Relaxed point defects in Cu4TaW3O16 (P1)

Each is one defect in a periodic cell, named by the atoms that it adds and removes. Nearby atoms may have rearranged, and its site needn't be the most stable one. Unless it was free, the lattice is the bulk crystal's, which may come from another functional.

One O vacancy (Cu16O63Ta4W12, net moment 1.7 μB), relaxed in r2SCAN:
95
Lattice="-9.4827 -0.0927 4.8808 -0.1778 -5.5004 -9.8072 -1.0799 -11.4496 0.007" pbc="T T T"
O -4.629 -14.994 -7.694
O -4.591 -12.012 -7.713
O -4.14 -9.276 -7.689
O -4.015 -6.255 -7.697
O -2.205 -13.323 -6.997
O -1.826 -10.626 -6.971
O -1.774 -7.662 -6.962
O -1.175 -4.919 -6.986
W -0.472 -6.667 -6.335
Cu -8.249 -15.166 -6.094
Cu -3.491 -15.079 -6.115
W -5.747 -12.373 -6.138
W -1.021 -12.293 -6.139
Cu -3.024 -9.385 -6.076
W -5.192 -6.634 -6.134
O -4.557 -13.539 -5.375
O -8.644 -7.794 -5.384
O -9.624 -16.493 -5.266
O -9.203 -13.57 -5.317
O -9.174 -10.78 -5.272
O -4.037 -7.825 -5.347
O -4.522 -10.838 -5.174
O -3.933 -5.131 -5.132
O -0.963 -5.914 -4.744
O -6.688 -11.964 -4.617
O -1.976 -11.899 -4.628
O -6.143 -6.227 -4.625
O -6.635 -9.239 -4.465
O -1.99 -9.085 -4.455
O -1.426 -3.374 -4.494
O -7.155 -14.946 -4.441
Ta -10.62 -15.994 -3.726
Cu -8.173 -13.365 -3.664
Cu -3.473 -13.299 -3.705
W -5.456 -10.42 -3.665
Ta -10.138 -10.316 -3.661
Cu -7.608 -7.685 -3.723
W -4.907 -4.682 -3.656
Cu -3.028 -7.68 -3.634
Ta -0.464 -4.57 -3.382
O -9.376 -14.988 -2.798
O -4.719 -12.085 -2.792
O -9.327 -12.042 -2.801
O -4.301 -9.377 -2.811
O -8.897 -9.209 -2.804
O -4.213 -6.384 -2.78
O -8.725 -6.346 -2.797
O -3.78 -3.621 -2.796
O -7.052 -13.46 -2.09
O -6.643 -10.744 -2.097
O -1.993 -10.738 -2.064
O -6.534 -7.804 -2.093
O -1.843 -7.65 -2.098
O -6.098 -5.03 -2.095
O -1.283 -2.025 -2.105
O -1.597 -4.956 -1.976
Cu -7.204 -3.644 -1.265
W -5.926 -12.396 -1.219
Cu -7.914 -9.518 -1.192
Cu -3.192 -9.467 -1.206
W -5.41 -6.732 -1.223
W -0.636 -6.729 -1.151
W -0.124 -0.955 -1.242
Cu -2.755 -3.692 -1.131
O -9.359 -13.633 -0.47
O -8.815 -7.861 -0.483
O -4.241 -7.918 -0.459
O -3.696 -2.155 -0.451
O -9.296 -10.858 -0.362
O -4.708 -10.915 -0.244
O -4.197 -5.233 -0.235
O -6.881 -12.033 0.298
O -6.427 -6.305 0.251
O -1.649 -6.305 0.304
O -1.05 -0.551 0.289
O -2.168 -9.188 0.412
O -6.258 -3.576 0.449
O -6.819 -9.309 0.478
O -1.679 -3.483 0.459
Ta -10.275 -10.438 1.226
Cu -7.877 -7.756 1.242
Cu -3.146 -7.705 1.209
Cu -7.305 -2.045 1.226
Cu -2.65 -1.99 1.205
W -5.648 -10.495 1.27
W -5.133 -4.792 1.269
O -8.461 -3.683 2.018
O -9.509 -12.17 2.104
O -9.036 -9.353 2.102
O -9.005 -6.388 2.151
O -6.802 -10.879 2.831
O -6.747 -7.922 2.841
O -6.3 -5.183 2.809
O -6.168 -2.179 2.825
Cu -7.543 -3.927 3.686
